Relaxed structures from a DFT study of gaseous WO2I2; name: diiododioxotungsten

They can include metastable forms and fragments. An ion may have rearranged or come apart. Learned potentials proposed many of the starting structures.

The neutral form of WO2I2 (2 I, 2 O and 1 W atoms, singlet), relaxed in ωB97X-D3(BJ):
5
pbc="F F F"
W 0.152 0.059 -0.049
O 1.399 -0.837 -0.749
O 0.686 1.654 0.083
I -0.328 -0.862 2.309
I -1.908 -0.013 -1.594

The cation of WO2I2 (2 I, 2 O and 1 W atoms, charge +1, doublet), relaxed in ωB97X-D3(BJ):
5
pbc="F F F"
W 0.363 0.013 -0.136
O 1.202 -1.284 -0.791
O 1.343 1.374 -0.168
I -0.847 -0.456 2.124
I -2.061 0.352 -1.029

The anion of WO2I2 (2 I, 2 O and 1 W atoms, charge -1, doublet), relaxed in ωB97X-D3(BJ):
5
pbc="F F F"
W 0.319 0.125 -0.099
O 1.521 -0.876 -0.819
O 0.776 1.773 0.099
I -0.592 -0.925 2.187
I -2.026 -0.097 -1.368
